Relaxed point defects in As8S9 (P2/c)

Each is one defect in a periodic cell, named by the atoms that it adds and removes. Nearby atoms may have rearranged, and its site needn't be the most stable one. Unless it was free, the lattice is the bulk crystal's, which may come from another functional.

Sb in place of one S atom (As32S35Sb, charge +1), relaxed in HSE06:
68
Lattice="7.829 0 8.9054 1.9837 9.7436 -8.9626 -1.9837 9.7436 8.9626" pbc="T T T"
Sb 1.755 10.469 -6.746
As 1.247 12.217 -4.77
S 2.585 6.664 -3.252
As 4.244 10.047 -2.899
S 0.531 4.375 -2.197
As 6.474 10.005 -1.731
S 3.099 11.467 -1.617
As 1.96 5.828 -1.286
As 1.922 15.313 -1.297
As 4.494 12.927 -0.671
As 0.335 7.682 -0.572
As 0.526 17.367 -0.637
S 3.912 8.241 -0.114
S 6.002 11.383 -0.006
As 5.451 6.745 0.553
S 1.238 2.548 1.258
S 1.58 12.827 1.27
S 6.756 8.241 1.614
As 3.31 9.547 1.613
S -0.25 5.407 2.002
S 4.497 5.569 2.206
S -0.438 15.226 2.169
S 4.487 15.156 2.231
S -0.491 10.579 2.404
S 2.105 8.149 2.87
As 5.489 9.573 2.88
S 2.194 17.767 2.89
As 0.978 3.967 3.132
As 0.985 13.83 3.169
S 7.245 13.137 3.287
As 3.49 6.705 3.863
As 3.56 16.308 3.914
As -0.643 12.062 4.064
S 2.822 1.581 4.299
S 2.79 11.308 4.389
S 4.981 8.215 4.587
S 5.07 17.836 4.566
As 4.376 3.085 4.93
As 8.529 7.564 4.888
As 4.213 12.888 5.097
S 0.465 6.168 5.575
As 6.904 5.748 5.72
S 5.717 1.59 5.916
As 6.721 15.378 5.95
As 2.351 9.915 6.097
S 5.664 11.495 6.076
S -1.307 8.785 6.424
S 3.46 4.289 6.587
S 8.319 9.024 6.563
S 3.164 13.969 6.765
S 8.105 13.959 6.974
As 4.531 10.049 7.35
S 1.038 11.196 7.374
S 6.291 6.706 7.64
S 6.34 16.569 7.794
As 2.282 12.728 8.411
S 1.923 8.083 8.826
S 3.91 11.337 9.08
As 6.985 2.326 9.174
As 3.425 6.56 9.493
As 7.5 11.894 9.516
As 5.913 13.795 10.205
As 5.794 4.229 10.264
S 4.809 8.007 10.482
As 1.429 9.393 10.57
As 3.639 9.392 11.778
S 5.311 12.988 12.192
As 6.43 7.189 13.784

Sb in place of one S atom (As32S35Sb, atomic moments summing to 0.5 μB), relaxed in HSE06:
68
Lattice="7.829 0 8.9054 1.9837 9.7436 -8.9626 -1.9837 9.7436 8.9626" pbc="T T T"
Sb 1.495 10.31 -6.507
As 1.438 12.284 -4.789
S 2.538 6.521 -3.288
As 4.274 10.027 -2.881
As 6.49 10.041 -1.681
S 3.078 11.402 -1.597
As 1.916 5.728 -1.298
As 1.859 15.42 -1.203
As 0.346 7.635 -0.599
As 4.441 12.876 -0.624
As 0.388 17.438 -0.603
S 3.832 8.17 -0.13
S 5.963 11.368 0.053
As 5.356 6.661 0.535
S 1.487 2.918 1.131
S 1.578 12.761 1.247
S 6.708 8.135 1.543
As 3.287 9.486 1.606
S -0.341 5.478 2.016
S -0.386 15.221 2.083
S 4.438 5.502 2.219
S 4.538 15.188 2.261
S -0.532 10.588 2.431
As 5.496 9.504 2.825
S 2.089 8.107 2.893
S 2.153 17.777 2.905
As 1.074 4.074 3.008
As 1.012 13.826 3.121
S 7.356 13.098 3.283
As 3.474 6.659 3.885
As 3.562 16.347 3.911
As -0.655 12.111 4.057
S 2.806 1.594 4.331
S 2.817 11.306 4.353
S 4.989 8.173 4.558
S 5.041 17.9 4.568
As 8.491 7.45 4.857
As 4.332 3.107 4.984
As 4.306 12.843 5.025
As 6.834 5.696 5.743
S 0.475 6.292 5.7
As 6.744 15.405 5.903
S 5.71 1.654 5.976
S 5.718 11.416 6.012
As 2.341 9.961 6.089
S -1.401 8.869 6.474
S 8.346 8.945 6.506
S 3.387 4.278 6.649
S 8.26 4.309 6.744
S 3.312 13.98 6.686
S 8.108 14.02 6.991
As 4.543 10.027 7.31
S 1.09 11.294 7.367
S 6.266 6.713 7.645
S 6.251 16.577 7.739
As 2.407 12.797 8.363
S 1.904 8.092 8.844
S 3.975 11.339 9.04
As 7.317 2.208 9.331
As 3.449 6.608 9.527
As 7.484 11.852 9.507
As 5.887 4.098 10.205
As 5.94 13.794 10.159
S 4.788 8.103 10.507
As 1.348 9.416 10.562
As 3.559 9.465 11.775
S 5.316 13.056 12.168
As 6.46 7.272 13.823

Sb in place of one S atom (As32S35Sb, charge -1), loosely relaxed in HSE06:
68
Lattice="7.829 0 8.9054 1.9837 9.7436 -8.9626 -1.9837 9.7436 8.9626" pbc="T T T"
Sb 1.525 10.176 -6.661
As 1.412 12.056 -4.875
S 2.562 6.604 -3.291
As 4.254 10.057 -2.9
S 0.522 4.264 -2.318
As 6.474 10.025 -1.696
S 3.079 11.418 -1.58
As 1.969 5.657 -1.355
As 1.905 15.47 -1.244
As 4.46 12.861 -0.587
As 0.348 7.469 -0.522
As 0.315 17.366 -0.543
S 3.791 8.126 -0.125
S 5.979 11.337 0.056
As 5.31 6.612 0.536
S 1.503 3.212 1.151
S 1.57 12.88 1.236
S 6.725 8.071 1.476
As 3.332 9.466 1.617
S -0.477 15.232 2.185
S 4.435 5.468 2.262
S -0.476 10.585 2.29
S 4.565 15.212 2.285
As 5.588 9.477 2.784
S 2.134 8.098 2.919
S 2.064 17.841 2.932
As 0.948 4.106 3.111
As 0.967 13.834 3.156
S 7.292 12.9 3.268
As 3.515 6.651 3.924
As 3.518 16.374 3.889
As -0.649 12.02 3.991
S 2.792 1.645 4.332
S 2.838 11.34 4.336
S 5.051 8.172 4.542
S 4.993 17.928 4.569
As 8.498 7.54 4.91
As 4.335 3.119 5.017
As 4.359 12.853 5.008
As 6.898 5.691 5.689
S 0.533 6.514 5.726
As 6.831 15.409 5.785
S 5.711 1.654 5.994
S 5.727 11.385 6.005
As 2.313 10.018 6.075
S 3.398 4.28 6.692
S 8.32 8.901 6.671
S 3.385 13.999 6.675
S 8.258 14.037 6.805
As 4.522 10.011 7.289
S 1.103 11.375 7.365
S 6.292 6.545 7.656
S 6.244 16.433 7.684
As 2.46 12.84 8.364
S 1.847 8.115 8.884
S 3.991 11.336 9.022
As 7.449 2.224 9.343
As 7.51 11.945 9.433
As 3.428 6.64 9.539
As 5.815 4.006 10.238
As 5.899 13.8 10.185
S 4.735 8.157 10.52
As 1.238 9.47 10.576
S 7.261 5.478 11.119
As 3.478 9.508 11.781
S 5.293 12.937 12.146
As 6.485 7.435 13.862
S 6.334 8.925 15.524
